Relaxed structures from a DFT study of interstitial H near the interface of Si3N4 on Si(001)

They can include metastable forms and reference structures, such as a clean host or a free molecule. Learned potentials proposed many of the starting structures, and made any amorphous part.

A periodic cell (H19N72Si163, net moment 1 μB), relaxed in r2SCAN:
254
Lattice="11.5491 0 0 0 11.5491 0 0.5542 0.4135 28.1478" pbc="T T T"
N 6.909 3.49 0.026
Si 6.564 8.918 0.039
N 11.434 5.027 0.076
N 6.576 10.607 0.126
H 0.134 5.991 0.265
N 4.075 3.877 0.414
N 4.174 0.191 0.58
Si 9.728 0.441 0.8
Si 9.954 4.549 0.968
Si 9.717 8.443 0.963
Si 2.527 3.443 1.116
Si 5.662 3.763 1.186
Si 2.562 11.508 1.244
Si 2.822 7.728 1.355
Si 5.665 11.385 1.419
Si 5.217 7.813 1.545
Si 9.985 2.359 2.213
Si 2.148 5.647 2.332
Si 9.786 6.374 2.371
Si 5.895 5.78 2.488
Si 9.633 10.185 2.475
Si 6.009 1.897 2.57
Si 2.169 9.637 2.593
Si 2.285 1.805 2.695
Si 5.73 9.651 2.934
Si 8.05 2.151 3.72
Si 0.203 6.042 3.693
Si 0.217 2.139 3.782
Si 7.881 6.035 3.759
Si 0.1 9.873 3.768
Si 3.983 5.758 3.88
Si 4.161 1.919 4.049
Si 7.835 9.837 3.955
Si 3.854 9.726 4.226
Si 0.192 4.099 5.106
Si 7.938 4.069 5.111
Si 0.177 7.912 5.137
Si 0.172 0.215 5.19
Si 7.904 0.261 5.224
Si 7.863 7.87 5.235
Si 4.056 3.916 5.296
Si 3.96 7.687 5.314
Si 4.014 0.116 5.493
Si 9.835 4.051 6.512
Si 9.818 7.846 6.548
Si 9.817 0.173 6.599
Si 2.071 4.022 6.559
Si 6.028 4.023 6.556
Si 2.03 7.836 6.609
Si 5.94 7.827 6.595
Si 2.02 0.193 6.685
Si 6.022 0.179 6.683
Si 9.816 2.145 7.914
Si 9.819 5.939 7.934
Si 9.813 9.758 7.945
Si 2.043 2.145 7.982
Si 5.983 2.141 7.977
Si 2.059 5.922 7.956
Si 5.973 5.923 7.956
Si 5.978 9.747 7.969
Si 2.074 9.758 7.97
Si 4.012 2.148 9.29
Si 7.914 2.145 9.314
Si 11.691 2.145 9.345
Si 4.013 5.949 9.282
Si 7.892 5.941 9.309
Si 11.716 5.924 9.335
Si 7.89 9.732 9.334
Si 11.722 9.737 9.347
Si 4.025 9.767 9.301
Si 4.02 0.179 10.59
Si 7.894 0.177 10.596
Si 11.718 0.169 10.62
Si 4 4.064 10.677
Si 7.883 4.06 10.713
Si 11.718 4.054 10.741
Si 4.018 7.84 10.695
Si 7.875 7.813 10.736
Si 11.729 7.811 10.743
Si 5.952 0.218 11.916
Si 2.105 0.2 11.951
Si 5.916 4.08 12.039
Si 9.8 11.666 11.96
Si 2.113 4.074 12.095
Si 9.799 4.066 12.089
Si 2.121 7.826 12.118
Si 5.92 7.824 12.096
Si 9.798 7.778 12.105
Si 5.884 2.121 13.308
Si 9.807 2.052 13.261
Si 9.795 9.755 13.349
Si 2.073 9.853 13.325
Si 5.977 9.866 13.272
Si 2.147 2.097 13.35
Si 2.141 5.927 13.599
Si 5.881 5.908 13.556
Si 9.803 5.913 13.59
Si 7.855 2.014 14.524
Si 11.727 2.019 14.589
Si 4.046 10.021 14.566
Si 7.862 9.736 14.673
Si 11.705 9.779 14.708
Si 4.028 2.189 14.787
Si 7.81 5.84 14.916
Si 11.762 5.922 14.984
Si 4.027 5.923 15.112
Si 7.849 11.716 15.923
Si 4.116 8.221 15.967
Si 11.641 11.723 16.019
Si 4.016 0.277 16.124
Si 7.872 3.735 16.071
Si 11.718 3.788 16.092
Si 7.769 7.862 16.14
Si 11.833 7.979 16.239
Si 3.999 3.801 16.57
H 9.603 9.788 17.131
Si 9.682 0.678 17.283
Si 9.8 3.152 17.281
Si 9.735 8.299 17.304
Si 2.349 8.68 17.387
Si 6.03 11.695 17.392
Si 1.994 11.786 17.396
Si 5.905 8.526 17.456
Si 6.18 3.207 17.638
Si 1.809 3.307 17.726
N 6.075 10.125 18.181
N 2.111 10.246 18.257
N 6.282 1.544 18.462
N 1.634 1.638 18.479
N 2.756 7.432 18.537
N 5.651 7.363 18.721
H 6.366 6.642 18.769
N 9.812 3.996 18.872
N 6.664 4.325 18.936
N 1.334 4.525 18.931
H 11.571 7.172 18.898
H 6.812 10.086 18.896
N 4.012 5.095 19.412
Si 4.17 6.832 19.386
N 11.132 9.889 19.431
Si 9.929 11.154 19.399
Si 1.344 7.326 19.533
Si 9.826 8.708 19.611
Si 8.236 4.059 19.674
Si 11.336 4.244 19.759
Si 1.244 10.15 19.788
Si 0.794 1.364 20.048
N 8.754 10.072 20.125
N 10.681 0.865 20.222
Si 6.436 1.685 20.222
Si 5.374 4.309 20.166
Si 2.472 4.888 20.253
H 10.061 1.647 20.406
N 1.612 8.728 20.546
N 7.855 2.605 20.613
N 5.142 2.719 20.722
N 0.52 2.922 20.652
N 1.742 6.327 20.811
N 1.605 11.532 20.809
H 4.014 10.217 20.879
N 9.307 7.751 20.986
H 6.145 8.667 21.024
N 8.407 5.031 21.096
N 4.143 7.201 21.149
N 10.961 5.056 21.279
N 6.015 0.561 21.513
H 6.519 5.867 21.519
Si 2.568 7.729 21.518
N 5.781 5.179 21.59
Si 8.363 9.208 21.601
Si 9.602 6.141 21.689
N 6.636 9.209 21.735
N 3.11 4.376 21.796
N 4.008 10.388 21.887
Si 11.276 3.475 22.047
Si 8.339 3.566 21.998
Si 4.915 1.796 22.171
Si 4.279 5.743 22.177
Si 2.676 11.471 22.229
Si 5.719 10.566 22.288
N 3.2 1.573 22.365
N 9.818 2.744 22.383
H 11.609 8.723 22.463
Si 2.542 3.112 22.834
H 11.045 11.54 22.806
N 11.325 7.946 23.048
N 2.429 8.073 23.11
N 0.858 3.033 23.211
N 8.984 9.527 23.229
N 9.277 6.421 23.426
N 8.059 3.796 23.722
N 5.464 2.012 23.84
Si 9.836 8.075 23.829
N 2.128 10.826 23.809
N 10.915 11.499 23.817
N 8.248 0.924 23.873
Si 9.15 2.385 23.913
N 4.262 5.959 23.893
Si 1.126 7.413 23.932
N 6.066 10.798 24.002
N 1.407 5.777 24.082
Si 9.251 11.056 24.188
H 4.462 7.861 24.284
Si 2.691 9.23 24.319
N 3.125 3.53 24.377
Si 5.732 5.114 24.441
Si 6.61 0.855 24.456
H 0.661 5.25 24.529
Si 8.437 5.322 24.515
Si 2.899 5.225 24.727
N 4.315 8.763 24.746
Si 12.03 2.733 24.834
Si 0.826 11.524 24.777
N 6.998 6.177 24.951
N 10.326 2.489 25.077
Si 4.484 2.773 25.102
N 1.423 8.419 25.328
Si 5.581 9.742 25.287
N 1.33 1.47 25.527
N 10.116 8.375 25.55
N 5.274 4.144 25.803
N 11.993 4.077 25.889
N 8.819 10.795 25.859
N 9.178 4.869 26.02
N 11.912 10.7 26.149
N 6.598 0.979 26.197
N 3.946 1.704 26.33
Si 10.361 3.702 26.255
N 6.978 8.79 26.257
Si 11.676 9.023 26.262
Si 8.817 9.175 26.348
Si 6.71 7.014 26.418
N 2.859 5.364 26.467
N 4.769 10.556 26.521
H 4.395 7.331 26.676
Si 2.325 1.702 26.944
N 5.128 6.677 26.928
Si 5.06 0.607 27.011
Si 4.488 5.075 27.03
H 4.035 10.036 26.981
Si 8.023 11.905 27.036
Si 1.462 4.584 27.142
H 10.326 3.235 27.639
N 7.778 6.529 27.64
Si 8.614 5.062 27.675
Si 12.012 11.06 27.829
N 9.057 1.305 27.892
N 2.089 3.182 27.916
N 11.607 9.23 28.026
N 2.051 11.872 28.001
H 7.816 2.939 28.136
H 8.3 7.271 28.093
H 2.973 8.353 28.078
N 8.841 8.951 28.057

A periodic cell (H19N72Si163, net moment 1 μB), relaxed in r2SCAN:
254
Lattice="11.5491 0 0 0 11.5491 0 0.5542 0.4135 28.1478" pbc="T T T"
N 6.861 3.516 0.015
N 11.394 5.04 0.075
Si 6.571 8.96 0.083
N 6.557 10.644 0.113
H 0.127 5.986 0.302
N 4.049 3.919 0.458
N 4.162 0.224 0.566
Si 9.713 0.462 0.805
Si 9.922 4.565 0.987
Si 9.719 8.46 0.981
Si 2.475 3.467 1.164
Si 5.659 3.789 1.226
Si 2.551 11.525 1.239
Si 2.816 7.731 1.342
Si 5.648 11.421 1.418
Si 5.21 7.824 1.557
Si 9.97 2.374 2.223
Si 2.13 5.669 2.354
Si 9.773 6.394 2.382
Si 5.892 5.799 2.521
Si 9.63 10.209 2.479
Si 5.997 1.915 2.59
Si 2.16 9.647 2.577
Si 2.265 1.804 2.71
Si 5.722 9.68 2.929
Si 8.041 2.164 3.73
Si 0.185 6.052 3.709
Si 0.199 2.148 3.794
Si 7.88 6.047 3.78
Si 0.096 9.883 3.769
Si 3.969 5.773 3.895
Si 7.83 9.848 3.953
Si 4.144 1.933 4.058
Si 3.841 9.729 4.218
Si 0.186 4.106 5.119
Si 7.934 4.077 5.127
Si 0.171 7.926 5.148
Si 0.164 0.222 5.2
Si 7.896 0.269 5.229
Si 7.855 7.888 5.247
Si 4.047 3.927 5.311
Si 3.949 7.7 5.329
Si 4.005 0.119 5.492
Si 9.833 4.057 6.525
Si 9.809 0.178 6.606
Si 2.064 4.028 6.574
Si 6.022 4.033 6.568
Si 2.019 7.843 6.623
Si 5.932 7.839 6.606
Si 9.811 7.858 6.558
Si 2.014 0.195 6.69
Si 6.012 0.186 6.685
Si 9.815 2.148 7.919
Si 9.813 5.949 7.939
Si 2.045 2.146 7.989
Si 5.977 2.146 7.982
Si 2.055 5.929 7.968
Si 5.968 5.931 7.964
Si 2.067 9.765 7.98
Si 5.97 9.757 7.975
Si 9.804 9.768 7.951
Si 4.011 2.149 9.301
Si 7.912 2.15 9.317
Si 7.888 5.949 9.316
Si 11.71 5.932 9.341
Si 4.009 5.953 9.293
Si 7.882 9.739 9.34
Si 4.018 9.771 9.31
Si 11.69 2.146 9.351
Si 11.713 9.745 9.354
Si 4.018 0.181 10.602
Si 7.89 0.183 10.604
Si 11.716 0.173 10.632
Si 4.001 4.066 10.687
Si 7.881 4.064 10.718
Si 11.717 4.058 10.744
Si 4.013 7.844 10.704
Si 7.868 7.82 10.743
Si 11.724 7.819 10.748
Si 5.952 0.22 11.925
Si 2.104 0.202 11.962
Si 5.917 4.083 12.045
Si 9.796 11.672 11.968
Si 2.111 4.079 12.098
Si 9.798 4.07 12.091
Si 2.115 7.831 12.121
Si 5.916 7.826 12.103
Si 9.794 7.784 12.107
Si 5.882 2.124 13.314
Si 9.805 2.058 13.267
Si 2.075 9.853 13.334
Si 5.978 9.866 13.278
Si 2.144 2.102 13.354
Si 9.796 9.757 13.354
Si 2.137 5.934 13.6
Si 5.88 5.91 13.56
Si 9.802 5.919 13.59
Si 7.854 2.018 14.531
Si 11.726 2.022 14.595
Si 4.048 10.02 14.575
Si 7.863 9.736 14.678
Si 11.708 9.78 14.716
Si 4.025 2.19 14.791
Si 7.81 5.846 14.918
Si 11.76 5.927 14.988
Si 4.022 5.928 15.115
Si 7.85 11.716 15.925
Si 4.121 8.219 15.977
Si 11.643 11.724 16.025
Si 4.012 0.279 16.128
Si 7.87 3.745 16.074
Si 11.719 3.793 16.095
Si 7.768 7.865 16.148
Si 11.839 7.979 16.248
Si 3.996 3.807 16.564
H 9.602 9.791 17.163
Si 9.682 0.681 17.285
Si 9.8 3.151 17.277
Si 9.737 8.299 17.305
Si 2.356 8.684 17.395
Si 6.028 11.698 17.384
Si 1.994 11.788 17.401
Si 5.908 8.533 17.466
Si 6.171 3.221 17.629
Si 1.812 3.31 17.722
N 6.072 10.134 18.191
N 2.114 10.249 18.272
N 1.632 1.642 18.488
N 6.283 1.552 18.451
N 2.771 7.444 18.562
H 6.38 6.661 18.795
N 5.665 7.384 18.756
N 9.812 3.999 18.874
N 6.656 4.338 18.942
N 1.34 4.53 18.938
H 11.579 7.184 18.917
H 6.825 10.099 18.89
N 4.025 5.109 19.448
Si 4.183 6.843 19.403
Si 9.93 11.158 19.397
Si 1.354 7.338 19.547
N 11.132 9.89 19.453
Si 9.825 8.711 19.609
Si 8.233 4.068 19.661
Si 11.336 4.251 19.752
Si 1.245 10.15 19.794
Si 0.786 1.369 20.046
N 8.75 10.076 20.125
N 10.674 0.868 20.236
Si 6.425 1.688 20.199
Si 5.382 4.303 20.177
Si 2.47 4.896 20.254
H 10.054 1.656 20.385
N 7.834 2.618 20.61
N 1.628 8.737 20.569
N 5.115 2.708 20.696
N 0.511 2.928 20.656
N 1.749 6.334 20.826
N 1.594 11.537 20.816
H 3.993 10.202 20.884
N 9.306 7.761 20.993
H 6.154 8.685 21.003
N 8.395 5.047 21.085
N 4.16 7.179 21.189
N 10.956 5.069 21.272
N 6.001 0.563 21.495
Si 2.58 7.726 21.534
H 6.514 5.802 21.595
Si 8.361 9.217 21.595
N 5.788 5.1 21.67
Si 9.596 6.149 21.675
N 6.63 9.212 21.736
N 3.089 4.37 21.807
N 3.997 10.385 21.89
Si 11.258 3.489 22.039
Si 8.308 3.583 21.983
Si 4.897 1.796 22.141
Si 4.279 5.7 22.177
Si 2.66 11.468 22.224
Si 5.712 10.575 22.269
N 3.186 1.568 22.366
N 9.793 2.779 22.382
H 11.594 8.736 22.451
Si 2.512 3.097 22.823
H 11.034 11.573 22.798
N 11.317 7.975 23.061
N 2.43 8.075 23.128
N 0.831 3.04 23.215
N 8.969 9.537 23.234
N 9.278 6.42 23.419
N 7.994 3.8 23.704
N 5.457 2.038 23.807
Si 9.823 8.088 23.83
N 2.11 10.834 23.811
N 10.903 11.522 23.809
N 8.233 0.936 23.852
Si 9.116 2.406 23.898
N 4.207 5.939 23.892
Si 1.112 7.435 23.937
N 6.052 10.825 23.985
N 1.351 5.788 24.087
H 4.491 8.005 24.12
Si 9.241 11.074 24.177
Si 2.671 9.248 24.327
Si 6.6 0.88 24.434
N 3.098 3.523 24.366
H 0.584 5.275 24.513
Si 8.416 5.306 24.471
Si 2.811 5.188 24.722
N 4.314 8.79 24.74
Si 11.99 2.736 24.835
Si 0.809 11.536 24.774
Si 5.492 5.593 24.927
N 7.031 6.252 24.905
N 10.284 2.508 25.07
Si 4.477 2.778 25.055
N 1.421 8.425 25.342
Si 5.569 9.791 25.275
N 1.308 1.484 25.526
N 10.104 8.392 25.556
N 5.262 4.144 25.781
N 11.957 4.08 25.897
N 8.816 10.832 25.855
N 9.125 4.883 26.007
N 11.899 10.711 26.146
N 6.585 1.006 26.177
Si 10.316 3.718 26.25
N 6.979 8.84 26.247
N 3.94 1.742 26.314
Si 11.67 9.035 26.271
Si 6.813 7.102 26.397
Si 8.83 9.224 26.362
N 2.828 5.344 26.47
N 5.139 6.555 26.531
H 4.42 7.277 26.487
N 4.745 10.589 26.504
Si 2.314 1.717 26.939
Si 5.05 0.638 27.003
H 4.035 10.06 26.994
Si 8.013 11.94 27.028
Si 4.42 4.968 27.061
Si 1.414 4.577 27.161
H 10.266 3.258 27.633
Si 8.591 5.069 27.68
N 7.756 6.555 27.658
Si 11.999 11.081 27.829
N 9.045 1.334 27.888
N 2.077 3.192 27.924
H 3.003 8.321 28.045
N 11.6 9.246 28.028
N 2.047 11.886 27.986
H 7.768 2.964 28.129
H 8.277 7.284 28.14
N 8.834 8.979 28.065

A periodic cell (H19N72Si163, charge -1), relaxed in r2SCAN:
254
Lattice="11.5491 0 0 0 11.5491 0 0.5542 0.4135 28.1478" pbc="T T T"
N 6.858 3.532 0.045
N 11.398 5.037 0.093
Si 6.534 8.931 0.092
N 6.541 10.625 0.132
H 0.18 5.959 0.358
N 4.034 3.938 0.481
N 4.145 0.192 0.581
Si 9.711 0.45 0.813
Si 9.927 4.564 0.989
Si 9.706 8.463 0.979
Si 2.47 3.48 1.178
Si 5.637 3.809 1.234
Si 2.747 7.718 1.346
Si 2.537 11.488 1.263
Si 5.635 11.407 1.428
Si 5.123 7.839 1.588
Si 9.969 2.367 2.231
Si 2.151 5.684 2.419
Si 9.775 6.389 2.394
Si 5.881 5.821 2.521
Si 9.636 10.198 2.502
Si 5.984 1.918 2.587
Si 2.176 9.599 2.609
Si 2.277 1.798 2.715
Si 5.715 9.679 2.954
Si 8.033 2.162 3.736
Si 0.19 6.046 3.729
Si 0.21 2.145 3.8
Si 7.87 6.047 3.781
Si 0.114 9.885 3.784
Si 3.977 5.762 3.917
Si 7.823 9.854 3.967
Si 4.148 1.931 4.078
Si 3.837 9.757 4.248
Si 0.184 4.103 5.127
Si 7.936 4.079 5.133
Si 0.171 0.223 5.21
Si 7.904 0.273 5.245
Si 0.168 7.926 5.157
Si 4.075 3.92 5.332
Si 3.956 7.705 5.319
Si 7.854 7.887 5.252
Si 4.031 0.13 5.524
Si 9.833 4.052 6.537
Si 9.819 0.185 6.62
Si 2.076 4.027 6.572
Si 6.039 4.021 6.592
Si 2.03 7.847 6.62
Si 5.929 7.841 6.61
Si 9.811 7.86 6.567
Si 2.026 0.205 6.7
Si 6.032 0.198 6.715
Si 9.819 2.15 7.942
Si 9.816 5.948 7.949
Si 6.002 2.149 8.014
Si 2.046 2.154 8
Si 2.059 5.931 7.966
Si 5.975 5.934 7.971
Si 2.073 9.767 7.983
Si 5.982 9.757 7.987
Si 9.81 9.769 7.964
Si 7.926 2.15 9.35
Si 4.017 2.155 9.307
Si 7.892 5.95 9.326
Si 11.717 5.931 9.347
Si 4.013 5.956 9.294
Si 4.025 9.774 9.314
Si 11.697 2.15 9.367
Si 7.89 9.741 9.355
Si 11.722 9.745 9.362
Si 4.022 0.185 10.605
Si 7.9 0.18 10.624
Si 11.722 0.173 10.64
Si 4.004 4.071 10.692
Si 7.889 4.071 10.735
Si 4.02 7.846 10.707
Si 11.721 4.063 10.757
Si 7.878 7.82 10.753
Si 11.731 7.816 10.756
Si 5.954 0.222 11.934
Si 2.11 0.203 11.968
Si 9.806 11.668 11.983
Si 2.117 4.081 12.109
Si 5.919 4.087 12.055
Si 9.804 4.075 12.108
Si 2.124 7.831 12.13
Si 5.921 7.828 12.11
Si 9.802 7.783 12.12
Si 5.885 2.127 13.322
Si 9.81 2.059 13.277
Si 2.079 9.854 13.341
Si 5.979 9.87 13.286
Si 2.149 2.102 13.362
Si 9.802 9.756 13.368
Si 2.145 5.932 13.613
Si 5.885 5.913 13.571
Si 9.808 5.92 13.608
Si 7.856 2.02 14.537
Si 11.731 2.023 14.602
Si 4.051 10.021 14.582
Si 7.865 9.737 14.686
Si 11.713 9.778 14.725
Si 4.029 2.193 14.8
Si 7.814 5.846 14.931
Si 11.768 5.926 15
Si 4.03 5.927 15.126
Si 7.851 11.719 15.931
Si 4.125 8.221 15.984
Si 11.643 11.726 16.029
Si 4.016 0.28 16.135
Si 7.872 3.741 16.085
Si 11.722 3.79 16.105
Si 7.772 7.866 16.157
Si 11.842 7.979 16.257
Si 4.001 3.805 16.581
H 9.613 9.789 17.139
Si 9.683 0.678 17.292
Si 9.802 3.153 17.29
Si 9.742 8.301 17.316
Si 2.362 8.68 17.403
Si 6.031 11.701 17.397
Si 1.993 11.788 17.406
Si 5.911 8.531 17.476
Si 6.177 3.219 17.651
Si 1.813 3.308 17.737
N 6.076 10.134 18.192
N 2.111 10.248 18.265
N 1.63 1.641 18.488
N 6.284 1.551 18.462
N 2.777 7.429 18.549
H 6.393 6.675 18.825
N 5.662 7.377 18.752
N 9.814 3.998 18.878
N 1.344 4.523 18.945
H 11.587 7.169 18.897
H 6.809 10.098 18.912
N 6.659 4.337 18.951
N 4.027 5.096 19.439
Si 4.185 6.83 19.414
N 11.127 9.89 19.448
Si 9.925 11.155 19.409
Si 1.357 7.325 19.536
Si 9.816 8.713 19.621
Si 8.236 4.066 19.677
Si 11.339 4.248 19.767
Si 1.242 10.148 19.795
Si 0.784 1.367 20.055
N 8.744 10.078 20.128
N 10.67 0.871 20.23
Si 6.424 1.685 20.223
Si 5.38 4.303 20.195
Si 2.479 4.889 20.268
H 10.05 1.652 20.416
N 1.632 8.726 20.542
N 7.836 2.615 20.615
N 5.116 2.707 20.706
N 0.512 2.924 20.663
N 1.749 6.328 20.815
N 1.592 11.534 20.808
H 4.014 10.286 20.859
N 9.285 7.755 20.984
H 6.125 8.667 21.036
N 8.402 5.043 21.092
N 4.16 7.17 21.188
N 10.959 5.065 21.276
N 5.998 0.561 21.506
Si 2.58 7.722 21.524
H 6.525 5.795 21.617
Si 8.346 9.214 21.606
N 5.787 5.105 21.672
Si 9.602 6.15 21.693
N 6.62 9.218 21.737
N 3.097 4.373 21.817
N 3.991 10.402 21.874
Si 8.309 3.582 21.999
Si 11.256 3.483 22.053
Si 4.893 1.795 22.163
Si 4.289 5.702 22.223
Si 2.656 11.477 22.23
Si 5.703 10.572 22.297
N 3.176 1.578 22.358
N 9.793 2.767 22.383
H 11.572 8.761 22.493
Si 2.51 3.105 22.843
H 11.021 11.557 22.809
N 11.283 7.945 23.022
N 2.396 8.072 23.103
N 0.827 3.036 23.224
N 8.963 9.534 23.233
N 9.286 6.405 23.424
N 7.997 3.796 23.708
N 5.441 2.027 23.822
Si 9.808 8.075 23.839
N 2.095 10.844 23.797
N 10.891 11.513 23.819
N 8.226 0.938 23.864
Si 9.113 2.404 23.908
N 4.219 5.939 23.924
Si 1.086 7.422 23.916
N 6.062 10.824 24.001
N 1.354 5.783 24.097
H 4.453 7.94 24.161
Si 9.227 11.072 24.193
Si 2.657 9.248 24.298
N 3.084 3.523 24.38
Si 6.592 0.879 24.456
Si 8.389 5.313 24.486
H 0.598 5.275 24.553
N 4.314 8.839 24.612
Si 2.824 5.199 24.755
Si 0.801 11.54 24.782
Si 11.993 2.742 24.852
N 7.042 6.287 24.881
Si 5.497 5.624 25.029
N 10.285 2.506 25.074
Si 4.463 2.783 25.083
N 1.36 8.454 25.279
Si 5.56 9.761 25.277
N 1.301 1.483 25.54
N 10.08 8.396 25.557
N 5.237 4.124 25.801
N 11.946 4.082 25.915
N 8.802 10.828 25.865
N 9.109 4.869 26.016
N 6.573 0.999 26.197
N 11.888 10.716 26.153
N 3.923 1.717 26.324
Si 10.305 3.713 26.26
N 6.974 8.828 26.271
Si 11.646 9.04 26.261
Si 6.769 7.069 26.443
Si 8.797 9.216 26.371
N 2.814 5.329 26.491
N 4.733 10.564 26.502
N 5.202 6.498 26.567
H 3.384 8.126 26.559
Si 5.03 0.609 27.01
Si 2.307 1.709 26.963
H 4.081 9.991 27.026
Si 7.994 11.925 27.049
Si 4.441 5.055 27.086
Si 1.418 4.571 27.176
H 3.163 8.261 27.264
H 10.255 3.239 27.639
Si 8.584 5.078 27.691
N 7.795 6.578 27.683
Si 11.994 11.069 27.836
N 9.03 1.314 27.913
N 2.059 3.177 27.95
N 11.577 9.249 28.023
N 2.03 11.876 28.011
H 7.745 2.975 28.139
H 8.372 7.31 28.088
N 8.823 8.993 28.081
